Relaxed structures: Pm-3m TbMg(110) on Fm-3m TiN(100)

4 cells of TbMg(110) on 9 of TiN(100), with [1-1-2] along [011]; the film is strained by +2.6% and −3.2% in the plane and +0.6% along its normal. The learned potential PET-MAD placed the film on the substrate, for up to three pairs of terminations. DFT then relaxed up to 6 Å on each side of the interface, with the rest of the substrate held and the rest of the film rigid, and the same atoms of each slab alone.

The interface (20 Mg, 54 N, 20 Tb and 54 Ti atoms), relaxed in r2SCAN+rVV10:
148
Lattice="-8.9787 0 0 -2.9929 -8.9787 0 0 0 38.4" pbc="T T F"
N -8.977 -5.986 7.266
N -5.984 -5.986 7.266
N -2.992 -5.986 7.266
N -8.977 -2.993 7.266
N -5.984 -2.993 7.266
N -2.992 -2.993 7.266
N -8.977 0 7.266
N -5.984 0 7.266
N -2.991 0 7.266
Ti -10.475 -7.485 7.448
Ti -7.482 -7.485 7.448
Ti -4.489 -7.485 7.448
Ti -7.482 -4.492 7.448
Ti -4.489 -4.492 7.448
Ti -1.496 -4.492 7.448
Ti -7.482 -1.499 7.448
Ti -4.489 -1.499 7.448
Ti -1.496 -1.499 7.448
N -10.475 -7.484 9.429
N -7.482 -7.484 9.429
N -4.49 -7.484 9.429
Ti -8.981 -5.988 9.45
Ti -5.988 -5.988 9.45
Ti -2.995 -5.988 9.45
N -7.482 -4.491 9.429
N -4.49 -4.491 9.429
N -1.497 -4.491 9.429
Ti -8.981 -2.995 9.45
Ti -5.988 -2.995 9.45
Ti -2.995 -2.995 9.45
N -7.483 -1.498 9.429
N -4.49 -1.498 9.429
N -1.497 -1.498 9.429
Ti -5.988 -0.002 9.45
Ti -2.995 -0.002 9.45
Ti -0.002 -0.002 9.45
Ti -10.478 -7.482 11.53
Ti -7.485 -7.482 11.53
Ti -4.492 -7.482 11.53
Ti -7.485 -4.49 11.53
Ti -4.492 -4.49 11.53
Ti -1.499 -4.49 11.53
Ti -7.485 -1.497 11.53
Ti -4.492 -1.497 11.53
Ti -1.499 -1.497 11.53
N -8.979 -5.987 11.559
N -5.986 -5.987 11.559
N -2.993 -5.987 11.559
N -8.979 -2.994 11.559
N -5.986 -2.994 11.559
N -2.993 -2.994 11.559
N -5.986 -0.001 11.559
N -2.993 -0.001 11.559
N -0.001 -0.001 11.559
N -10.477 -7.485 13.642
N -7.484 -7.484 13.632
N -4.49 -7.482 13.637
N -7.484 -4.493 13.637
N -4.49 -4.488 13.637
N -1.498 -4.49 13.634
N -7.484 -1.498 13.637
N -4.49 -1.496 13.632
N -1.497 -1.495 13.643
Ti -5.988 -8.972 13.672
Ti -8.979 -5.992 13.67
Ti -5.986 -5.986 13.669
Ti -2.998 -5.985 13.671
Ti -8.976 -2.995 13.67
Ti -5.988 -2.994 13.67
Ti -2.995 -2.989 13.67
Ti -5.986 -0.009 13.672
Ti -0.001 -0.001 13.679
Ti -7.495 -7.486 15.74
Ti -4.479 -1.493 15.74
N -5.983 -8.977 15.771
Ti -10.487 -7.491 15.78
Ti -4.476 -7.482 15.754
N -8.987 -5.995 15.764
N -5.985 -5.979 15.757
N -2.994 -5.985 15.779
Ti -7.495 -4.503 15.765
Ti -4.48 -4.476 15.765
Ti -1.498 -4.49 15.756
N -8.981 -2.995 15.779
N -5.99 -3 15.757
N -2.987 -2.984 15.764
Ti -7.5 -1.498 15.755
Ti -1.487 -1.488 15.78
N -5.992 -0.003 15.771
N -0.001 0 15.792
Ti -5.97 -5.994 17.748
Ti -6.003 -2.985 17.749
Ti -6.008 -8.92 17.78
Ti -9.006 -6.017 17.764
Ti -3.011 -5.95 17.81
Ti -8.963 -3.031 17.81
Ti -2.969 -2.962 17.765
Ti -5.967 -0.059 17.778
Ti -0.002 -0.001 17.807
N -4.505 -7.453 17.931
N -1.498 -4.49 17.876
N -7.47 -1.527 17.932
N -10.484 -7.499 17.987
N -7.483 -7.482 17.953
N -7.499 -4.533 17.961
N -4.475 -4.446 17.961
N -4.491 -1.495 17.955
N -1.49 -1.481 17.988
Mg -4.616 -7.142 20.143
Mg -1.497 -4.492 20.064
Mg -7.357 -1.845 20.145
Tb -7.472 -5.184 20.332
Tb -4.502 -3.807 20.331
Tb -10.431 -7.612 20.369
Tb -1.54 -1.373 20.369
Mg -4.492 -0.018 20.394
Tb -2.984 -5.634 22.904
Tb -8.992 -3.357 22.904
Mg -0.001 -0.005 22.926
Tb -5.97 -7.863 22.982
Mg -8.908 -6.721 22.998
Mg -3.068 -2.27 22.995
Tb -6.008 -1.132 22.984
Mg -5.988 -4.496 23.098
Tb -10.477 -7.864 25.625
Mg -4.491 -6.741 25.625
Tb -7.484 -5.619 25.625
Mg -10.477 -4.497 25.625
Tb -4.491 -3.374 25.625
Mg -7.484 -2.252 25.625
Tb -1.498 -1.13 25.625
Mg -4.491 -0.007 25.625
Mg -8.98 -6.745 28.261
Mg -5.987 -4.501 28.261
Mg -2.994 -2.256 28.261
Mg -8.98 -0.011 28.261
Tb -5.99 -7.872 28.37
Tb -2.997 -5.627 28.37
Tb -8.983 -3.382 28.37
Tb -5.99 -1.138 28.37
Tb -10.466 -7.883 30.878
Tb -7.474 -5.638 30.878
Tb -4.481 -3.393 30.878
Tb -1.488 -1.149 30.878
Mg -4.478 -6.76 31.064
Mg -10.464 -4.516 31.064
Mg -7.471 -2.271 31.064
Mg -4.478 -0.026 31.064

The strained slab of Pm-3m TbMg(110) alone (20 Mg and 20 Tb atoms), relaxed in r2SCAN+rVV10:
40
Lattice="-8.9787 0 0 -2.9929 -8.9787 0 0 0 24" pbc="T T F"
Mg -4.485 -6.745 6.587
Mg -10.47 -4.5 6.587
Mg -7.478 -2.256 6.588
Mg -4.486 -0.011 6.588
Tb -10.471 -7.866 6.82
Tb -7.477 -5.621 6.821
Tb -4.485 -3.377 6.821
Tb -1.493 -1.132 6.821
Tb -5.986 -7.861 9.267
Tb -2.994 -5.616 9.267
Tb -8.979 -3.371 9.268
Tb -5.987 -1.127 9.267
Mg -8.979 -6.737 9.391
Mg -5.986 -4.492 9.392
Mg -2.993 -2.248 9.392
Mg -0.001 -0.003 9.392
Mg -7.485 -8.977 12.003
Tb -10.478 -7.855 12.003
Mg -4.492 -6.733 12.003
Tb -7.485 -5.611 12.003
Mg -1.499 -4.488 12.003
Tb -4.492 -3.366 12.003
Mg -7.485 -2.244 12.003
Tb -1.499 -1.121 12.003
Mg -8.981 -6.737 14.638
Mg -5.988 -4.492 14.638
Mg -2.995 -2.248 14.638
Mg -0.002 -0.003 14.638
Tb -5.991 -7.863 14.747
Tb -2.998 -5.618 14.747
Tb -8.984 -3.374 14.747
Tb -5.991 -1.129 14.747
Tb -10.467 -7.874 17.255
Tb -7.475 -5.629 17.255
Tb -4.482 -3.385 17.255
Tb -1.489 -1.14 17.255
Mg -4.479 -6.752 17.441
Mg -10.465 -4.507 17.441
Mg -7.472 -2.262 17.441
Mg -4.479 -0.018 17.441
